Relaxed point defects in Te2Ba4Si (I-42d)

Each is one defect in a periodic cell, named by the atoms that it adds and removes. Nearby atoms may have rearranged, and its site needn't be the most stable one. Unless it was free, the lattice is the bulk crystal's, which may come from another functional.

One Te vacancy (Ba48Si12Te23), relaxed in r2SCAN:
83
Lattice="10.295 0 0 0 -10.295 0 0 0 -31.696" pbc="T T T"
Si 10.261 -10.264 -31.685
Ba 3.151 -9.611 -31.23
Ba 7.023 -0.544 -31.171
Te 3.926 -2.574 -30.375
Ba 7.023 -4.604 -29.58
Ba 3.151 -5.832 -29.521
Si 10.261 -5.178 -29.065
Ba 9.654 -8.403 -28.579
Ba 0.659 -1.973 -28.58
Te 2.591 -9.123 -27.735
Te 7.714 -1.222 -27.746
Ba 5.844 -8.383 -26.914
Ba 4.465 -1.961 -26.904
Si 5.145 -5.184 -26.466
Ba 8.355 -4.494 -25.987
Ba 1.945 -5.862 -25.943
Te 9.099 -7.742 -25.095
Te 1.204 -2.603 -25.103
Ba 8.358 -0.705 -24.255
Ba 1.94 -9.642 -24.25
Si 5.151 -0.02 -23.79
Ba 5.835 -7.11 -23.328
Ba 4.473 -3.223 -23.312
Te 2.582 -6.364 -22.459
Te 7.725 -3.967 -22.472
Ba 9.619 -7.105 -21.611
Ba 0.682 -3.228 -21.607
Si 0.007 -0.018 -21.136
Ba 3.215 -9.627 -20.669
Ba 7.095 -0.693 -20.668
Te 6.352 -7.733 -19.821
Te 3.956 -2.586 -19.82
Ba 3.214 -5.839 -18.964
Ba 7.094 -4.478 -18.97
Si 0.006 -5.154 -18.495
Ba 9.62 -8.361 -18.021
Ba 0.685 -1.945 -18.027
Te 2.58 -9.102 -17.174
Te 7.726 -1.204 -17.171
Ba 5.834 -8.361 -16.319
Ba 4.472 -1.947 -16.324
Si 5.153 -5.152 -15.851
Ba 1.945 -5.828 -15.378
Ba 8.36 -4.467 -15.381
Te 9.102 -7.721 -14.527
Te 1.205 -2.574 -14.527
Ba 1.945 -9.614 -13.676
Ba 8.36 -0.68 -13.674
Si 5.153 -10.29 -13.204
Ba 5.834 -7.082 -12.735
Ba 4.472 -3.201 -12.731
Te 2.58 -6.34 -11.881
Te 7.726 -3.943 -11.883
Ba 9.62 -7.082 -11.033
Ba 0.685 -3.202 -11.028
Si 0.006 -10.288 -10.559
Ba 3.214 -9.603 -10.091
Ba 7.094 -0.67 -10.084
Te 6.352 -7.71 -9.234
Te 3.956 -2.562 -9.234
Ba 3.215 -5.816 -8.386
Ba 7.095 -4.455 -8.386
Si 0.007 -5.13 -7.918
Ba 9.619 -8.337 -7.444
Ba 0.682 -1.92 -7.448
Te 2.582 -9.079 -6.596
Te 7.725 -1.181 -6.583
Ba 5.835 -8.333 -5.727
Ba 4.473 -1.924 -5.743
Si 5.151 -5.128 -5.265
Ba 1.94 -5.801 -4.805
Ba 8.358 -4.442 -4.799
Te 9.099 -7.701 -3.96
Te 1.204 -2.545 -3.951
Ba 1.945 -9.581 -3.111
Ba 8.355 -0.653 -3.067
Si 5.145 -10.259 -2.589
Ba 4.465 -3.186 -2.15
Ba 5.844 -7.06 -2.141
Te 2.591 -6.319 -1.32
Te 7.714 -3.926 -1.308
Ba 9.654 -7.04 -0.476
Ba 0.659 -3.175 -0.475
